Crystal record: Ra2YPO6 (Fm-3m)

Ra2YPO6 was modelled from Ra2LaBiO6 (C2/m; itself a constructed crystal) by replacing La by Y, then replacing Bi by P.

Method
We optimised the atoms and lattice with plane-wave PBEsol in our DFT code, keeping the symmetry. We then ran the hybrid HSE06 (VASP) on the result. For comparison we relaxed it with the machine-learned potential PET-MAD-S 1.6.

Computing times, on virtual CPUs of a shared AMD EPYC server
Method | k-points | One run
PBEsol (our DFT code) | 6×6×6 | 19 s on 1 CPU
r2SCAN (our DFT code) | 6×6×6 | 29 s on 1 CPU
DSH (our DFT code) | 3×3×3 | 60 s on 1 CPU
HSE06 (VASP) | 3×3×3 | not given
HSE06+BSE (VASP) | 5×5×5 | not given
PET-MAD-S 1.6 | n/a | 1 s on 1 CPU
One run is the wall time to compute the 10-atom cell from scratch, at fixed geometry with those k-points, plus any analysis of its bands, orbitals and charges, which differs between methods. One run of DSH (our DFT code) leaves out the run for its permittivity. Semilocal runs correct the energies, forces and stresses of HSE06 (VASP) for a coarse k-mesh, and a single run's time leaves them out. The time of a method with +BSE in its name includes its semilocal bands and screening, but not the run whose gap it borrows.

Spin-orbit coupling is left out of the properties listed below, though the crystal holds Ra. The formation energy's elemental references include orthorhombic P. The HSE06 k-mesh is coarse, which can put its gap about 0.05 eV off.

Structure
The crystal is cubic (Fm-3m). Its primitive cell in fractional coordinates:
a, b, c = 5.718, 5.718, 5.718 Å; α, β, γ = 120°, 120°, 60°
O 0.2815 0.2815 0.2815
O 0.7185 0.7185 0.7185
O 0.7185 0.2815 0.2815
O 0.2815 0.7185 0.7185
O 0.7185 0.2815 0.7185
O 0.2815 0.7185 0.2815
Y 0 0 0
P 0.5 0.5 0.5
Ra 0.25 0.25 0.75
Ra 0.75 0.75 0.25

Y has 6 O at 2.28 Å; P has 6 O at 1.77 Å.

Stability
At 0 K, PBEsol finds no imaginary vibration at the zone centre.

Properties
Property | Method and value
Band gap (eV) | PBEsol gives 4.43, HSE06 gives 6.18
Formation energy (eV/atom) | PBEsol gives −2.783
Volume per atom (Å³) | PBEsol gives 13.22, PET-MAD-S 1.6 gives 13.57
Mean static permittivity | PBEsol gives 22.7
Bulk modulus (GPa) | PBEsol gives 159, PET-MAD-S 1.6 gives 135
Harmonic-mean electron mass (m_e) | HSE06 gives 1.204

In PBEsol the gap is direct; the valence edge is mainly O p; the conduction edge is mainly Y d. BEEF-vdW in the program VASP disagrees on the harmonic-mean electron mass, giving 0.377 m_e. Excitons were added by the Bethe-Salpeter equation (HSE06+BSE, in VASP), on r2SCAN bands moved rigidly to the gap of HSE06. In tests, such excitons' binding energies lay 10 to 90% above those of published calculations. The ions are held still. In a polar crystal their screening weakens the real binding, at times severalfold if it is well under 1 eV. The equation's k-mesh and limited bands can put its refractive index 5% off, or 10% near the absorption edge. HSE06's gap is often 1 to 3 eV too narrow in a wide-gap crystal, and about 1 eV in a thin film, which puts the excitons too low by as much, and an index up to 15% too high. In HSE06+BSE, the lowest direct exciton's binding energy is 0.82 eV and the mean refractive index at 589 nm is 2.07. The binding energy counts from the smallest direct gap, and that exciton is dark or weak.